Relaxed structures from a DFT study of an adlayer of CO on Si-terminated CoSi2(111)

They can include metastable forms and reference structures, such as a clean host or a free molecule. Learned potentials proposed many of the starting structures, and made any amorphous part.

A slab (C13Co36O13Si72), relaxed in rev-vdW-DF2 with the first 54 atoms held:
134
Lattice="11.3475 0 0 -5.6737 9.8272 0 0 0 27.5" pbc="T T F"
Si 0 2.184 6
Si 3.783 2.184 6
Si 7.565 2.184 6
Si -1.891 5.46 6
Si 1.891 5.46 6
Si 5.674 5.46 6
Si -3.782 8.735 6
Si 0 8.735 6
Si 3.783 8.735 6
Co 1.891 1.092 6.772
Co 5.674 1.092 6.772
Co 9.456 1.092 6.772
Co 0 4.368 6.772
Co 3.783 4.368 6.772
Co 7.565 4.368 6.772
Co -1.891 7.643 6.772
Co 1.891 7.643 6.772
Co 5.674 7.643 6.772
Si 0 0 7.544
Si 3.783 0 7.544
Si 7.565 0 7.544
Si -1.891 3.276 7.544
Si 1.891 3.276 7.544
Si 5.674 3.276 7.544
Si -3.783 6.552 7.544
Si 0 6.552 7.544
Si 3.783 6.552 7.544
Si 1.891 1.092 9.088
Si 5.674 1.092 9.088
Si 9.456 1.092 9.088
Si 0 4.368 9.088
Si 3.783 4.368 9.088
Si 7.565 4.368 9.088
Si -1.891 7.643 9.088
Si 1.891 7.643 9.088
Si 5.674 7.643 9.088
Co 0 0 9.861
Co 3.783 0 9.861
Co 7.565 0 9.861
Co -1.891 3.276 9.861
Co 1.891 3.276 9.861
Co 5.674 3.276 9.861
Co -3.783 6.552 9.861
Co 0 6.552 9.861
Co 3.783 6.552 9.861
Si 0 2.184 10.633
Si 3.783 2.184 10.633
Si 7.565 2.184 10.633
Si -1.891 5.46 10.633
Si 1.891 5.46 10.633
Si 5.674 5.46 10.633
Si -3.782 8.735 10.633
Si 0 8.735 10.633
Si 3.783 8.735 10.633
Si -0.002 0.008 12.174
Si -1.889 3.275 12.168
Si 1.888 3.271 12.168
Si 5.673 3.262 12.163
Si -3.775 6.549 12.162
Si 3.773 6.548 12.163
Si -0.001 6.563 12.167
Si -1.894 9.823 12.171
Si 1.893 9.825 12.171
Co 5.673 5.457 12.945
Co -0.001 2.196 12.998
Co 3.783 2.173 12.979
Co 7.565 2.176 12.979
Co -1.883 5.47 12.983
Co 1.881 5.466 12.98
Co -3.785 8.721 12.978
Co -0.001 8.743 12.986
Co 3.778 8.72 12.98
Si 1.888 1.078 13.71
Si 5.674 1.084 13.737
Si 9.457 1.076 13.708
Si -0.003 4.373 13.72
Si 3.767 4.356 13.67
Si 7.579 4.358 13.672
Si -1.882 7.664 13.73
Si 1.875 7.659 13.728
Si 5.67 7.652 13.695
Si 5.669 5.441 15.145
Si -0.004 2.191 15.241
Si 3.78 2.156 15.229
Si 7.567 2.162 15.227
Si -1.874 5.514 15.224
Si 1.86 5.504 15.218
Si -3.786 8.742 15.246
Si 3.764 8.736 15.249
Si -0.008 8.761 15.294
Co 3.777 4.366 16.129
Co 7.567 4.374 16.136
Co 1.893 1.048 16.161
Co 9.451 1.044 16.159
Co 5.678 1.073 16.212
Co 5.662 7.604 16.16
Co -1.878 7.681 16.183
Co 1.852 7.661 16.182
Co -0.007 4.429 16.26
Si 5.674 3.308 16.53
Si 3.776 6.532 16.509
Si 7.553 6.537 16.509
Si -1.889 3.292 16.57
Si 1.879 3.296 16.567
Si 5.67 9.815 16.728
Si 3.779 0.002 16.781
Si -0.015 6.625 16.772
Si 1.892 9.819 16.774
C 1.984 1.926 17.864
C 9.39 1.914 17.867
C 5.713 2.035 17.913
C 3.797 4.371 17.901
C 7.577 4.407 17.906
C 2.667 7.144 17.889
C -2.741 7.234 17.889
C 5.634 7.161 17.88
C 0.006 4.182 18.006
C -0.056 6.817 18.635
C 5.714 9.709 18.602
C 1.771 9.7 18.65
C -1.709 9.762 18.665
O 2.127 1.777 19.041
O 9.309 1.76 19.049
O 5.637 6.837 19.002
O 5.772 2.002 19.101
O 3.797 4.368 19.062
O 7.596 4.417 19.067
O 2.617 7.117 19.079
O -2.763 7.33 19.077
O 0.011 4.01 19.159
O -0.103 7.07 19.748
O -5.579 9.713 19.743
O 1.562 9.543 19.76
O -1.407 9.656 19.76

A slab (C13Co36O13Si72), relaxed in rev-vdW-DF2 with the first 54 atoms held:
134
Lattice="11.3475 0 0 -5.6737 9.8272 0 0 0 27.5" pbc="T T F"
Si 0 2.184 6
Si 3.783 2.184 6
Si 7.565 2.184 6
Si -1.891 5.46 6
Si 1.891 5.46 6
Si 5.674 5.46 6
Si -3.782 8.735 6
Si 0 8.735 6
Si 3.783 8.735 6
Co 1.891 1.092 6.772
Co 5.674 1.092 6.772
Co 9.456 1.092 6.772
Co 0 4.368 6.772
Co 3.783 4.368 6.772
Co 7.565 4.368 6.772
Co -1.891 7.643 6.772
Co 1.891 7.643 6.772
Co 5.674 7.643 6.772
Si 0 0 7.544
Si 3.783 0 7.544
Si 7.565 0 7.544
Si -1.891 3.276 7.544
Si 1.891 3.276 7.544
Si 5.674 3.276 7.544
Si -3.783 6.552 7.544
Si 0 6.552 7.544
Si 3.783 6.552 7.544
Si 1.891 1.092 9.088
Si 5.674 1.092 9.088
Si 9.456 1.092 9.088
Si 0 4.368 9.088
Si 3.783 4.368 9.088
Si 7.565 4.368 9.088
Si -1.891 7.643 9.088
Si 1.891 7.643 9.088
Si 5.674 7.643 9.088
Co 0 0 9.861
Co 3.783 0 9.861
Co 7.565 0 9.861
Co -1.891 3.276 9.861
Co 1.891 3.276 9.861
Co 5.674 3.276 9.861
Co -3.783 6.552 9.861
Co 0 6.552 9.861
Co 3.783 6.552 9.861
Si 0 2.184 10.633
Si 3.783 2.184 10.633
Si 7.565 2.184 10.633
Si -1.891 5.46 10.633
Si 1.891 5.46 10.633
Si 5.674 5.46 10.633
Si -3.782 8.735 10.633
Si 0 8.735 10.633
Si 3.783 8.735 10.633
Si 7.556 0.013 12.168
Si -1.882 3.292 12.168
Si 1.892 3.273 12.168
Si 5.682 3.284 12.171
Si 3.779 6.546 12.163
Si 7.56 6.535 12.169
Si -0.013 6.559 12.164
Si -5.666 9.813 12.167
Si -1.899 9.823 12.171
Co 0.012 2.164 12.965
Co 3.788 2.184 12.952
Co 7.579 2.204 12.979
Co -1.894 5.477 13.015
Co 1.884 5.464 12.958
Co 5.656 5.456 12.996
Co -3.783 8.711 12.99
Co -0.015 8.749 12.988
Co 3.778 8.733 12.955
Si 1.92 1.08 13.707
Si 5.677 1.124 13.711
Si 9.458 1.104 13.686
Si 3.769 4.349 13.719
Si -0.004 4.352 13.687
Si 7.554 4.385 13.739
Si 1.869 7.64 13.676
Si 5.674 7.628 13.709
Si -1.891 7.653 13.752
Si 0.064 2.155 15.217
Si 7.587 2.237 15.232
Si 1.858 5.443 15.195
Si -3.774 8.701 15.249
Si 3.749 8.729 15.16
Si -0.019 8.819 15.232
Si 3.785 2.18 15.251
Si 5.633 5.426 15.268
Si -1.889 5.467 15.264
Co 1.943 1.035 16.107
Co 5.693 1.175 16.148
Co 0.024 4.304 16.128
Co 9.476 1.075 16.159
Co 3.706 4.316 16.161
Co 7.528 4.418 16.214
Co 5.609 7.621 16.18
Co 1.853 7.667 16.151
Co -1.887 7.725 16.319
Si 5.645 9.807 16.526
Si 7.59 0.004 16.557
Si -1.842 3.264 16.586
Si -0.007 6.539 16.578
Si 3.717 6.538 16.552
Si 1.883 3.192 16.748
Si 3.839 0.128 16.794
Si 5.63 3.308 16.777
Si 7.542 6.57 16.765
C 1.273 0.324 17.774
C 3.488 5.175 17.845
C 6.521 0.826 17.856
C 9.544 1.098 17.926
C 8.344 3.916 17.921
C -0.063 5.128 17.867
C 1.835 7.74 17.921
C 5.143 7.755 17.892
C -1.495 7.675 18.035
C 1.676 2.977 18.629
C 7.408 6.616 18.643
C 3.735 0.565 18.702
C 5.564 3.497 18.665
O -4.025 9.754 18.858
O 6.538 1.094 19.02
O -0.212 4.968 19.035
O 3.176 5.069 18.996
O 4.868 7.948 19.011
O 9.588 1.111 19.087
O 8.263 3.964 19.107
O 1.822 7.76 19.082
O -1.276 7.701 19.184
O 3.961 1.159 19.655
O 1.382 2.72 19.701
O 5.511 3.819 19.759
O 7.324 6.514 19.778

A slab (C13Co36O13Si72), relaxed in rev-vdW-DF2 with the first 54 atoms held:
134
Lattice="11.3475 0 0 -5.6737 9.8272 0 0 0 27.5" pbc="T T F"
Si 0 2.184 6
Si 3.783 2.184 6
Si 7.565 2.184 6
Si -1.891 5.46 6
Si 1.891 5.46 6
Si 5.674 5.46 6
Si -3.782 8.735 6
Si 0 8.735 6
Si 3.783 8.735 6
Co 1.891 1.092 6.772
Co 5.674 1.092 6.772
Co 9.456 1.092 6.772
Co 0 4.368 6.772
Co 3.783 4.368 6.772
Co 7.565 4.368 6.772
Co -1.891 7.643 6.772
Co 1.891 7.643 6.772
Co 5.674 7.643 6.772
Si 0 0 7.544
Si 3.783 0 7.544
Si 7.565 0 7.544
Si -1.891 3.276 7.544
Si 1.891 3.276 7.544
Si 5.674 3.276 7.544
Si -3.783 6.552 7.544
Si 0 6.552 7.544
Si 3.783 6.552 7.544
Si 1.891 1.092 9.088
Si 5.674 1.092 9.088
Si 9.456 1.092 9.088
Si 0 4.368 9.088
Si 3.783 4.368 9.088
Si 7.565 4.368 9.088
Si -1.891 7.643 9.088
Si 1.891 7.643 9.088
Si 5.674 7.643 9.088
Co 0 0 9.861
Co 3.783 0 9.861
Co 7.565 0 9.861
Co -1.891 3.276 9.861
Co 1.891 3.276 9.861
Co 5.674 3.276 9.861
Co -3.783 6.552 9.861
Co 0 6.552 9.861
Co 3.783 6.552 9.861
Si 0 2.184 10.633
Si 3.783 2.184 10.633
Si 7.565 2.184 10.633
Si -1.891 5.46 10.633
Si 1.891 5.46 10.633
Si 5.674 5.46 10.633
Si -3.782 8.735 10.633
Si 0 8.735 10.633
Si 3.783 8.735 10.633
Si 7.586 0.01 12.174
Si 11.335 0.008 12.164
Si 1.891 3.277 12.165
Si 5.666 3.28 12.164
Si 9.458 3.252 12.174
Si 0.005 6.547 12.172
Si -3.781 6.552 12.167
Si 3.783 6.551 12.165
Si -1.891 9.826 12.167
Co 0.01 2.179 12.996
Co 3.781 2.178 12.976
Co 7.544 2.196 12.997
Co -1.895 5.435 12.959
Co 1.893 5.459 12.98
Co 5.68 5.464 12.978
Co -3.802 8.747 12.964
Co 0.018 8.749 12.958
Co 3.793 8.73 12.995
Si -1.883 7.638 13.615
Si 1.888 1.085 13.719
Si 5.675 1.078 13.724
Si 9.444 1.099 13.712
Si -0.005 4.37 13.714
Si 3.781 4.369 13.686
Si 7.578 4.371 13.727
Si 1.887 7.648 13.713
Si 5.679 7.65 13.719
Si 3.782 2.148 15.207
Si -0.004 2.183 15.244
Si 1.876 5.471 15.226
Si 5.707 5.479 15.208
Si -3.764 8.726 15.219
Si 0.031 8.743 15.249
Si 3.783 8.74 15.242
Si 7.54 2.195 15.262
Si -1.883 5.426 15.251
Co -1.873 7.631 15.864
Co 9.403 1.122 16.145
Co 3.795 4.364 16.138
Co 1.919 1.066 16.25
Co 5.63 1.066 16.217
Co -0.022 4.383 16.179
Co 7.564 4.411 16.227
Co 5.715 7.632 16.25
Co 1.869 7.658 16.178
Si 1.913 3.264 16.566
Si 5.663 3.28 16.564
Si 3.806 6.543 16.565
Si -5.669 9.825 16.615
Si 7.558 0.006 16.75
Si -3.67 6.597 16.669
Si -0.054 6.584 16.662
Si -1.876 9.706 16.669
Si 9.452 3.277 16.752
C 10.113 0.705 17.869
C 5.465 1.795 17.902
C 0.788 4.03 17.891
C 6.876 4.185 17.913
C 3.778 4.384 17.911
C 2.587 7.147 17.892
C 1.769 1.23 18.001
C 5.508 7.681 18.001
C -3.343 6.706 18.496
C -0.255 6.713 18.497
C -1.833 9.364 18.496
C -1.923 3.474 18.619
C 1.683 9.771 18.616
O 9.936 0.798 19.049
O 5.258 1.838 19.067
O 0.761 4.182 19.071
O 6.731 4.312 19.08
O 3.768 4.395 19.071
O 2.452 7.112 19.074
O 1.654 1.312 19.157
O 5.385 7.737 19.159
O -3.12 6.72 19.622
O -0.359 6.787 19.637
O -1.763 9.16 19.624
O -1.913 3.734 19.732
O 1.443 9.642 19.726

A slab (C14Co36O14Si72), relaxed in rev-vdW-DF2 with the first 54 atoms held:
136
Lattice="11.3475 0 0 -5.6737 9.8272 0 0 0 27.5" pbc="T T F"
Si 0 2.184 6
Si 3.783 2.184 6
Si 7.565 2.184 6
Si -1.891 5.46 6
Si 1.891 5.46 6
Si 5.674 5.46 6
Si -3.782 8.735 6
Si 0 8.735 6
Si 3.783 8.735 6
Co 1.891 1.092 6.772
Co 5.674 1.092 6.772
Co 9.456 1.092 6.772
Co 0 4.368 6.772
Co 3.783 4.368 6.772
Co 7.565 4.368 6.772
Co -1.891 7.643 6.772
Co 1.891 7.643 6.772
Co 5.674 7.643 6.772
Si 0 0 7.544
Si 3.783 0 7.544
Si 7.565 0 7.544
Si -1.891 3.276 7.544
Si 1.891 3.276 7.544
Si 5.674 3.276 7.544
Si -3.783 6.552 7.544
Si 0 6.552 7.544
Si 3.783 6.552 7.544
Si 1.891 1.092 9.088
Si 5.674 1.092 9.088
Si 9.456 1.092 9.088
Si 0 4.368 9.088
Si 3.783 4.368 9.088
Si 7.565 4.368 9.088
Si -1.891 7.643 9.088
Si 1.891 7.643 9.088
Si 5.674 7.643 9.088
Co 0 0 9.861
Co 3.783 0 9.861
Co 7.565 0 9.861
Co -1.891 3.276 9.861
Co 1.891 3.276 9.861
Co 5.674 3.276 9.861
Co -3.783 6.552 9.861
Co 0 6.552 9.861
Co 3.783 6.552 9.861
Si 0 2.184 10.633
Si 3.783 2.184 10.633
Si 7.565 2.184 10.633
Si -1.891 5.46 10.633
Si 1.891 5.46 10.633
Si 5.674 5.46 10.633
Si -3.782 8.735 10.633
Si 0 8.735 10.633
Si 3.783 8.735 10.633
Si 3.792 0.002 12.161
Si 7.559 0.006 12.163
Si 1.907 3.258 12.166
Si 5.692 3.269 12.168
Si 9.451 3.262 12.167
Si 0 6.571 12.165
Si 3.79 6.565 12.164
Si 7.562 6.551 12.166
Si 5.676 9.817 12.165
Co 1.899 5.463 12.935
Co 0.007 2.161 12.972
Co 3.808 2.171 13.011
Co 7.568 2.171 13.047
Co -1.893 5.461 12.952
Co 5.668 5.464 12.973
Co -3.772 8.736 12.954
Co 3.772 8.747 12.983
Co -0.007 8.756 13.025
Si -0.008 4.354 13.639
Si 1.909 1.067 13.711
Si 9.467 1.083 13.733
Si 3.798 4.359 13.681
Si 7.554 4.38 13.701
Si -1.91 7.652 13.712
Si 1.889 7.659 13.689
Si 5.683 7.662 13.702
Si 5.681 1.092 13.761
Si 1.882 5.454 15.123
Si 0.048 2.116 15.203
Si -1.908 5.484 15.175
Si 5.674 5.489 15.228
Si -3.794 8.736 15.248
Si 3.792 8.769 15.24
Si 3.797 2.162 15.26
Si 7.593 2.191 15.29
Si -0.03 8.746 15.277
Co 0.021 4.355 16.083
Co 5.664 7.696 16.1
Co 1.919 1.054 16.183
Co 3.766 4.367 16.157
Co 7.553 4.434 16.158
Co -1.94 7.635 16.179
Co 1.869 7.628 16.157
Co 9.536 1.067 16.299
Co 5.694 1.104 16.422
Si -1.863 3.29 16.517
Si 1.882 3.278 16.511
Si -0.012 6.517 16.508
Si 3.759 6.523 16.517
Si 5.691 3.343 16.713
Si 7.511 6.595 16.733
Si -1.93 9.781 16.767
Si 1.949 9.798 16.765
Si -5.574 9.776 16.864
C 8.395 4.167 17.833
C 4.767 7.409 17.763
C 1.941 1.976 17.874
C 0.095 4.358 17.86
C 3.333 4.471 17.881
C -1.193 7.063 17.873
C 1.679 7.213 17.881
C 9.682 1.735 17.962
C 5.629 1.174 18.158
C 5.756 3.819 18.526
C 7.332 6.743 18.603
C -2.208 9.529 18.601
C 2.226 9.668 18.625
C -5.529 9.597 18.85
O 4.642 7.87 18.886
O 0.11 4.358 19.02
O 8.473 4.38 19.002
O 3.11 4.597 19.019
O 1.667 6.976 19.025
O 2.057 1.943 19.058
O 9.814 1.915 19.118
O -1.295 6.967 19.055
O 5.605 1.227 19.329
O 5.852 4.217 19.595
O 7.168 6.981 19.709
O -2.462 9.29 19.69
O 2.432 9.646 19.749
O 0.439 0.027 19.924

A slab (C14Co36O14Si72), relaxed in rev-vdW-DF2 with the first 54 atoms held:
136
Lattice="11.3475 0 0 -5.6737 9.8272 0 0 0 27.5" pbc="T T F"
Si 0 2.184 6
Si 3.783 2.184 6
Si 7.565 2.184 6
Si -1.891 5.46 6
Si 1.891 5.46 6
Si 5.674 5.46 6
Si -3.782 8.735 6
Si 0 8.735 6
Si 3.783 8.735 6
Co 1.891 1.092 6.772
Co 5.674 1.092 6.772
Co 9.456 1.092 6.772
Co 0 4.368 6.772
Co 3.783 4.368 6.772
Co 7.565 4.368 6.772
Co -1.891 7.643 6.772
Co 1.891 7.643 6.772
Co 5.674 7.643 6.772
Si 0 0 7.544
Si 3.783 0 7.544
Si 7.565 0 7.544
Si -1.891 3.276 7.544
Si 1.891 3.276 7.544
Si 5.674 3.276 7.544
Si -3.783 6.552 7.544
Si 0 6.552 7.544
Si 3.783 6.552 7.544
Si 1.891 1.092 9.088
Si 5.674 1.092 9.088
Si 9.456 1.092 9.088
Si 0 4.368 9.088
Si 3.783 4.368 9.088
Si 7.565 4.368 9.088
Si -1.891 7.643 9.088
Si 1.891 7.643 9.088
Si 5.674 7.643 9.088
Co 0 0 9.861
Co 3.783 0 9.861
Co 7.565 0 9.861
Co -1.891 3.276 9.861
Co 1.891 3.276 9.861
Co 5.674 3.276 9.861
Co -3.783 6.552 9.861
Co 0 6.552 9.861
Co 3.783 6.552 9.861
Si 0 2.184 10.633
Si 3.783 2.184 10.633
Si 7.565 2.184 10.633
Si -1.891 5.46 10.633
Si 1.891 5.46 10.633
Si 5.674 5.46 10.633
Si -3.782 8.735 10.633
Si 0 8.735 10.633
Si 3.783 8.735 10.633
Si 7.568 0.007 12.166
Si 1.909 3.259 12.163
Si 5.682 3.271 12.166
Si 9.448 3.267 12.167
Si -0.003 6.571 12.163
Si 3.796 6.555 12.161
Si 7.558 6.553 12.164
Si -1.892 9.825 12.162
Si 5.674 9.816 12.165
Co 1.898 5.462 12.932
Co 0.006 2.17 12.959
Co 3.801 2.165 13.016
Co 7.56 2.182 13.034
Co -1.899 5.468 12.96
Co 5.674 5.459 12.991
Co -3.784 8.733 12.977
Co 3.783 8.731 12.986
Co -0.006 8.759 13.014
Si -0.012 4.36 13.635
Si 1.898 1.069 13.713
Si 9.462 1.08 13.711
Si 3.795 4.357 13.679
Si 7.559 4.379 13.715
Si 5.683 7.649 13.724
Si -1.908 7.661 13.712
Si 1.887 7.659 13.678
Si 5.679 1.095 13.754
Si 1.877 5.455 15.117
Si 0.031 2.145 15.182
Si -1.912 5.51 15.183
Si 5.682 5.472 15.246
Si 3.796 8.739 15.242
Si 3.782 2.155 15.266
Si 7.588 2.199 15.275
Si -3.805 8.726 15.271
Si -0.028 8.754 15.264
Co 0.01 4.377 16.083
Co 3.757 4.357 16.148
Co 1.865 7.633 16.147
Co 1.888 1.052 16.183
Co 9.51 1.065 16.199
Co 7.57 4.429 16.218
Co 5.671 7.644 16.174
Co -1.928 7.663 16.179
Co 5.694 1.107 16.411
Si -1.861 3.295 16.513
Si 1.865 3.28 16.507
Si -0.01 6.532 16.507
Si 3.741 6.532 16.492
Si 5.678 3.338 16.727
Si 1.947 9.807 16.72
Si -3.806 6.604 16.766
Si -5.648 9.786 16.767
Si -1.936 9.803 16.765
C 9.689 1.864 17.862
C 1.846 1.994 17.883
C 8.316 4.194 17.883
C 0.072 4.412 17.859
C 3.318 4.458 17.873
C -1.139 7.149 17.881
C 4.793 7.141 17.896
C 1.722 7.209 17.874
C 5.718 1.113 18.148
C 2.366 9.64 18.545
C 5.729 3.773 18.556
C -3.86 6.775 18.634
C -2.225 9.631 18.602
C -5.521 9.659 18.638
O 9.894 1.905 19.031
O 8.474 4.315 19.05
O 0.085 4.42 19.019
O 3.096 4.573 19.013
O 1.712 6.97 19.016
O 1.846 1.964 19.074
O -1.174 7.15 19.072
O 4.8 7.148 19.089
O 5.755 1.129 19.32
O 5.824 4.128 19.64
O 2.738 9.545 19.623
O -2.499 9.465 19.699
O -3.916 6.99 19.753
O -5.336 9.495 19.752

A slab (C14Co36O14Si72), relaxed in rev-vdW-DF2 with the first 54 atoms held:
136
Lattice="11.3475 0 0 -5.6737 9.8272 0 0 0 27.5" pbc="T T F"
Si 0 2.184 6
Si 3.783 2.184 6
Si 7.565 2.184 6
Si -1.891 5.46 6
Si 1.891 5.46 6
Si 5.674 5.46 6
Si -3.782 8.735 6
Si 0 8.735 6
Si 3.783 8.735 6
Co 1.891 1.092 6.772
Co 5.674 1.092 6.772
Co 9.456 1.092 6.772
Co 0 4.368 6.772
Co 3.783 4.368 6.772
Co 7.565 4.368 6.772
Co -1.891 7.643 6.772
Co 1.891 7.643 6.772
Co 5.674 7.643 6.772
Si 0 0 7.544
Si 3.783 0 7.544
Si 7.565 0 7.544
Si -1.891 3.276 7.544
Si 1.891 3.276 7.544
Si 5.674 3.276 7.544
Si -3.783 6.552 7.544
Si 0 6.552 7.544
Si 3.783 6.552 7.544
Si 1.891 1.092 9.088
Si 5.674 1.092 9.088
Si 9.456 1.092 9.088
Si 0 4.368 9.088
Si 3.783 4.368 9.088
Si 7.565 4.368 9.088
Si -1.891 7.643 9.088
Si 1.891 7.643 9.088
Si 5.674 7.643 9.088
Co 0 0 9.861
Co 3.783 0 9.861
Co 7.565 0 9.861
Co -1.891 3.276 9.861
Co 1.891 3.276 9.861
Co 5.674 3.276 9.861
Co -3.783 6.552 9.861
Co 0 6.552 9.861
Co 3.783 6.552 9.861
Si 0 2.184 10.633
Si 3.783 2.184 10.633
Si 7.565 2.184 10.633
Si -1.891 5.46 10.633
Si 1.891 5.46 10.633
Si 5.674 5.46 10.633
Si -3.782 8.735 10.633
Si 0 8.735 10.633
Si 3.783 8.735 10.633
Si 7.568 0.007 12.166
Si 1.908 3.258 12.163
Si 5.682 3.27 12.166
Si 9.447 3.268 12.167
Si -0.002 6.572 12.163
Si 3.796 6.556 12.161
Si 7.558 6.553 12.165
Si -1.891 9.824 12.162
Si 5.674 9.816 12.165
Co 1.898 5.461 12.932
Co 0.004 2.17 12.96
Co 3.8 2.164 13.016
Co 7.561 2.181 13.034
Co -1.898 5.47 12.96
Co 5.673 5.459 12.989
Co -3.785 8.733 12.977
Co 3.783 8.732 12.988
Co -0.004 8.759 13.014
Si -0.012 4.36 13.635
Si 1.897 1.069 13.713
Si 9.461 1.079 13.713
Si 3.795 4.356 13.678
Si 7.56 4.38 13.713
Si 5.683 7.648 13.724
Si -1.908 7.662 13.712
Si 1.888 7.658 13.679
Si 5.679 1.095 13.754
Si 1.878 5.452 15.117
Si 0.027 2.145 15.182
Si -1.911 5.513 15.183
Si 5.683 5.471 15.244
Si 3.797 8.738 15.245
Si 3.781 2.153 15.266
Si 7.588 2.2 15.275
Si -3.805 8.726 15.271
Si -0.025 8.755 15.264
Co 0.009 4.377 16.083
Co 3.758 4.352 16.149
Co 1.868 7.629 16.146
Co 1.882 1.054 16.182
Co 9.506 1.065 16.208
Co 7.571 4.432 16.209
Co 5.673 7.641 16.174
Co -1.926 7.669 16.18
Co 5.694 1.107 16.411
Si -1.861 3.295 16.514
Si 1.865 3.28 16.507
Si -0.011 6.532 16.508
Si 3.743 6.528 16.492
Si 5.682 3.339 16.725
Si 1.944 9.804 16.722
Si -3.803 6.603 16.766
Si -5.649 9.784 16.767
Si -1.939 9.807 16.765
C 9.675 1.855 17.873
C 1.817 1.992 17.881
C 8.331 4.2 17.872
C 0.068 4.419 17.86
C 3.319 4.434 17.875
C 4.805 7.121 17.895
C -1.124 7.174 17.883
C 1.741 7.195 17.872
C 5.717 1.114 18.148
C 2.354 9.626 18.548
C 5.745 3.775 18.552
C -3.838 6.785 18.635
C -5.54 9.645 18.636
C -2.24 9.657 18.602
O 9.859 1.907 19.043
O 8.487 4.343 19.038
O 0.08 4.428 19.02
O 3.107 4.542 19.017
O 1.733 6.944 19.011
O 1.778 1.966 19.071
O 4.827 7.102 19.088
O -1.141 7.212 19.073
O 5.754 1.132 19.32
O 5.847 4.129 19.636
O 2.722 9.525 19.628
O -3.871 7.024 19.75
O -2.528 9.516 19.7
O -5.387 9.474 19.754

A slab (C14Co36O14Si72), relaxed in rev-vdW-DF2 with the first 54 atoms held:
136
Lattice="11.3475 0 0 -5.6737 9.8272 0 0 0 27.5" pbc="T T F"
Si 0 2.184 6
Si 3.783 2.184 6
Si 7.565 2.184 6
Si -1.891 5.46 6
Si 1.891 5.46 6
Si 5.674 5.46 6
Si -3.782 8.735 6
Si 0 8.735 6
Si 3.783 8.735 6
Co 1.891 1.092 6.772
Co 5.674 1.092 6.772
Co 9.456 1.092 6.772
Co 0 4.368 6.772
Co 3.783 4.368 6.772
Co 7.565 4.368 6.772
Co -1.891 7.643 6.772
Co 1.891 7.643 6.772
Co 5.674 7.643 6.772
Si 0 0 7.544
Si 3.783 0 7.544
Si 7.565 0 7.544
Si -1.891 3.276 7.544
Si 1.891 3.276 7.544
Si 5.674 3.276 7.544
Si -3.783 6.552 7.544
Si 0 6.552 7.544
Si 3.783 6.552 7.544
Si 1.891 1.092 9.088
Si 5.674 1.092 9.088
Si 9.456 1.092 9.088
Si 0 4.368 9.088
Si 3.783 4.368 9.088
Si 7.565 4.368 9.088
Si -1.891 7.643 9.088
Si 1.891 7.643 9.088
Si 5.674 7.643 9.088
Co 0 0 9.861
Co 3.783 0 9.861
Co 7.565 0 9.861
Co -1.891 3.276 9.861
Co 1.891 3.276 9.861
Co 5.674 3.276 9.861
Co -3.783 6.552 9.861
Co 0 6.552 9.861
Co 3.783 6.552 9.861
Si 0 2.184 10.633
Si 3.783 2.184 10.633
Si 7.565 2.184 10.633
Si -1.891 5.46 10.633
Si 1.891 5.46 10.633
Si 5.674 5.46 10.633
Si -3.782 8.735 10.633
Si 0 8.735 10.633
Si 3.783 8.735 10.633
Si 0.014 0.01 12.162
Si 3.793 0.022 12.169
Si -1.887 3.27 12.167
Si 1.887 3.267 12.163
Si 5.663 3.277 12.162
Si 0.013 6.542 12.162
Si 3.767 6.539 12.164
Si -3.781 6.565 12.164
Si 1.893 9.806 12.17
Co 7.552 2.166 12.94
Co 3.804 8.727 12.948
Co -0.001 2.179 13.016
Co 3.779 2.206 13.027
Co 1.876 5.431 13.007
Co -1.881 5.471 12.969
Co 5.662 5.47 12.971
Co 0 8.719 12.976
Co -3.766 8.762 12.993
Si 7.556 4.348 13.636
Si 1.895 1.121 13.738
Si 5.668 1.077 13.708
Si 9.436 1.076 13.697
Si -0.013 4.356 13.736
Si 3.78 4.387 13.74
Si 1.907 7.639 13.695
Si -1.881 7.651 13.706
Si 5.684 7.657 13.69
Si 7.56 2.139 15.192
Si -1.944 5.439 15.181
Si 5.661 5.526 15.201
Si 0.02 8.737 15.239
Si 3.775 8.686 15.201
Si -3.731 8.791 15.216
Si -0.051 2.167 15.261
Si 3.798 2.223 15.281
Si 1.892 5.444 15.252
Co 7.553 4.328 16.041
Co 9.372 1.009 16.135
Co 5.694 1.054 16.147
Co 1.935 7.612 16.099
Co -1.903 7.685 16.239
Co 5.738 7.67 16.181
Co 1.912 1.164 16.307
Co -0.121 4.327 16.278
Co 3.784 4.478 16.313
Si 0.013 0.014 16.549
Si 5.683 3.316 16.515
Si -0.049 6.559 16.541
Si -3.754 6.526 16.557
Si 9.325 3.173 16.708
Si 3.816 0.043 16.755
Si 1.875 3.354 16.777
Si 3.805 6.683 16.845
Si 1.848 9.766 16.765
C 1.295 6.947 17.736
C 9.977 0.373 17.793
C 5.954 1.977 17.802
C 7.483 5.092 17.806
C 6.163 7.747 17.895
C 1.42 0.897 18.001
C 4.353 4.277 17.992
C -0.352 4.648 17.992
C -1.973 7.423 17.981
C 3.967 0.187 18.617
C 9.133 2.845 18.555
C 1.916 3.491 18.654
C 1.686 9.564 18.737
O 1.687 6.561 18.834
C 3.667 6.861 18.826
O 9.717 0.028 18.917
O 6.296 1.925 18.949
O 7.382 4.903 18.975
O 6.442 7.883 19.02
O 4.583 4.259 19.143
O -0.514 4.852 19.13
O -1.971 7.259 19.136
O 1.262 0.853 19.165
O 4.11 0.376 19.737
O 9 2.559 19.653
O 1.341 9.143 19.741
O 1.968 3.554 19.794
O 4.039 6.999 19.901
